Relaxed crystal structures

V8Tc (I4/mmm), relaxed in r2SCAN:
{"group": "I4/mmm", "cell": {"a": 8.976, "c": 2.97}, "sites": [["V", "8h", 0.3336, 0.3336, 0], ["V", "8i", 0.3366, 0, 0], ["Tc", "2a", 0, 0, 0]]}
